Relaxed crystal structures

Ca2ThI6 (P-3m1), relaxed in r2SCAN+rVV10:
{"group": "P-3m1", "cell": {"a": 4.274, "c": 43.781}, "sites": [["I", "2d", "1/3", "2/3", 0.0381], ["Th", "2c", 0, 0, 0.0857], ["I", "2d", "1/3", "2/3", 0.1333], ["I", "2d", "2/3", "1/3", 0.2111], ["Ca", "2c", 0, 0, 0.2536], ["I", "2d", "1/3", "2/3", 0.2961], ["I", "2d", "2/3", "1/3", 0.3754], ["Ca", "2c", 0, 0, 0.4179], ["I", "2d", "1/3", "2/3", 0.4604]]}

Ca2ThI6 (P21/m), relaxed in r2SCAN+rVV10:
{"group": "P2_1/m", "cell": {"a": 7.606, "b": 4.211, "c": 21.989, "beta": 90.87}, "sites": [["Th", "2e", 0.1975, 0.25, 0.0025], ["I", "2e", 0.5795, 0.25, 0.082], ["I", "2e", 0.9143, 0.25, 0.894], ["Ca", "2e", 0.2511, 0.25, 0.3363], ["I", "2e", 0.9154, 0.25, 0.2537], ["I", "2e", 0.5818, 0.25, 0.4215], ["Ca", "2e", 0.2495, 0.25, 0.6619], ["I", "2e", 0.9149, 0.25, 0.5791], ["I", "2e", 0.5791, 0.25, 0.7475]]}

Ca2ThI6 (P2/m), relaxed in r2SCAN+rVV10:
{"group": "P2/m", "cell": {"a": 7.674, "b": 12.953, "c": 7.172, "beta": 91.23}, "sites": [["Th", "2i", 0, 0.1342, 0], ["Ca", "1b", 0, 0.5, 0], ["Ca", "1d", 0.5, 0, 0], ["Ca", "2j", 0.5, 0.3328, 0], ["I", "2m", 0.811, 0, 0.2968], ["I", "2n", 0.3352, 0.5, 0.2532], ["I", "4o", 0.3401, 0.1671, 0.2586], ["I", "4o", 0.8382, 0.3261, 0.251]]}

Ca2ThI6 (P3m1), relaxed in r2SCAN+rVV10:
{"group": "P3m1", "cell": {"a": 4.245, "c": 44.168}, "sites": [["Th", "1a", 0, 0, 0], ["I", "1b", "1/3", "2/3", 0.0475], ["I", "1c", "2/3", "1/3", 0.1238], ["Th", "1a", 0, 0, 0.1723], ["I", "1b", "1/3", "2/3", 0.2207], ["I", "1c", "2/3", "1/3", 0.2982], ["Ca", "1a", 0, 0, 0.3406], ["I", "1b", "1/3", "2/3", 0.383], ["I", "1c", "2/3", "1/3", 0.4619], ["Ca", "1a", 0, 0, 0.5042], ["I", "1b", "1/3", "2/3", 0.5467], ["I", "1c", "2/3", "1/3", 0.6253], ["Ca", "1a", 0, 0, 0.6677], ["I", "1b", "1/3", "2/3", 0.7101], ["I", "1c", "2/3", "1/3", 0.7894], ["Ca", "1b", "1/3", "2/3", 0.8318], ["I", "1a", 0, 0, 0.8742], ["I", "1b", "1/3", "2/3", 0.9524]]}

Ca2ThI6 (P21/m), relaxed in r2SCAN+rVV10:
{"group": "P2_1/m", "cell": {"a": 22.927, "b": 4.202, "c": 10.66, "beta": 136.67}, "sites": [["Th", "2e", 0.0677, 0.25, 0.0092], ["Ca", "2e", 0.7522, 0.25, -0.0135], ["Ca", "2e", 0.4161, 0.25, 0.0054], ["I", "2e", 0.8662, 0.25, 0.6794], ["I", "2e", 0.2737, 0.25, 0.2644], ["I", "2e", 0.9497, 0.25, 0.2523], ["I", "2e", 0.5564, 0.25, 0.7419], ["I", "2e", 0.6102, 0.25, 0.2459], ["I", "2e", 0.2217, 0.25, 0.7639]]}
